Relaxed crystal structures

Ba3Zn3(TeO6)(PO4)2 (P321), relaxed in HSE06:
{"group": "P321", "cell": {"a": 8.539, "c": 5.279}, "sites": [["Ba", "3e", 0.4317, 0, 0], ["Zn", "3f", 0.7625, 0, 0.5], ["P", "2d", "1/3", "2/3", 0.5364], ["Te", "1a", 0, 0, 0], ["O", "2d", "1/3", "2/3", 0.2474], ["O", "6g", 0.0968, 0.2135, 0.2073], ["O", "6g", 0.1854, 0.7012, 0.6461]]}

Ba3Ga3NbSi2O14 (P321), relaxed in HSE06:
{"group": "P321", "cell": {"a": 8.55, "c": 5.191}, "sites": [["Ba", "3e", 0.428, 0, 0], ["Ga", "3f", 0.7432, 0, 0.5], ["Nb", "1a", 0, 0, 0], ["Si", "2d", "1/3", "2/3", 0.4803], ["O", "2d", "1/3", "2/3", 0.7871], ["O", "6g", 0.1082, 0.8926, 0.7742], ["O", "6g", 0.1746, 0.6988, 0.3553]]}

Pb3Zn3(TeO6)(PO4)2 (P321), relaxed in HSE06:
{"group": "P321", "cell": {"a": 8.455, "c": 5.203}, "sites": [["Pb", "3e", 0.4005, 0, 0], ["Zn", "3f", 0.7484, 0, 0.5], ["P", "2d", "1/3", "2/3", 0.4522], ["Te", "1a", 0, 0, 0], ["O", "2d", "1/3", "2/3", 0.744], ["O", "6g", 0.092, 0.214, 0.7895], ["O", "6g", 0.2008, 0.7255, 0.3391]]}

Ba3Mg3(TeO6)(PO4)2 (P321), relaxed in HSE06:
{"group": "P321", "cell": {"a": 8.53, "c": 5.301}, "sites": [["Ba", "3e", 0.4271, 0, 0], ["Mg", "3f", 0.7579, 0, 0.5], ["P", "2d", "1/3", "2/3", 0.5334], ["Te", "1a", 0, 0, 0], ["O", "2d", "1/3", "2/3", 0.2452], ["O", "6g", 0.0937, 0.2112, 0.2103], ["O", "6g", 0.1836, 0.6994, 0.6402]]}

Sr3Ga3NbSi2O14 (P321), relaxed in HSE06:
{"group": "P321", "cell": {"a": 8.32, "c": 5.077}, "sites": [["Sr", "3e", 0.426, 0, 0], ["Ga", "3f", 0.7451, 0, 0.5], ["Nb", "1a", 0, 0, 0], ["Si", "2d", "1/3", "2/3", 0.464], ["O", "2d", "1/3", "2/3", 0.7779], ["O", "6g", 0.0948, 0.2203, 0.7692], ["O", "6g", 0.166, 0.6906, 0.3316]]}

Ba3Al3NbSi2O14 (P321), relaxed in HSE06:
{"group": "P321", "cell": {"a": 8.479, "c": 5.116}, "sites": [["Ba", "3e", 0.4252, 0, 0], ["Al", "3f", 0.7391, 0, 0.5], ["Nb", "1a", 0, 0, 0], ["Si", "2d", "1/3", "2/3", 0.4883], ["O", "2d", "1/3", "2/3", 0.7998], ["O", "6g", 0.1161, 0.2161, 0.7688], ["O", "6g", 0.1719, 0.6985, 0.3675]]}
